Relaxed crystal structures

MnPd6Sb (P4/mmm), relaxed in r2SCAN:
{"group": "P4/mmm", "cell": {"a": 5.577, "c": 4.004}, "sites": [["Mn", "1a", 0, 0, 0], ["Pd", "2f", 0, 0.5, 0], ["Pd", "4k", 0.247, 0.247, 0.5], ["Sb", "1c", 0.5, 0.5, 0]]}

LiPaPd6 (P4/mmm), relaxed in r2SCAN:
{"group": "P4/mmm", "cell": {"a": 5.661, "c": 3.989}, "sites": [["Li", "1a", 0, 0, 0], ["Pa", "1c", 0.5, 0.5, 0], ["Pd", "2f", 0, 0.5, 0], ["Pd", "4k", 0.2466, 0.2466, 0.5]]}
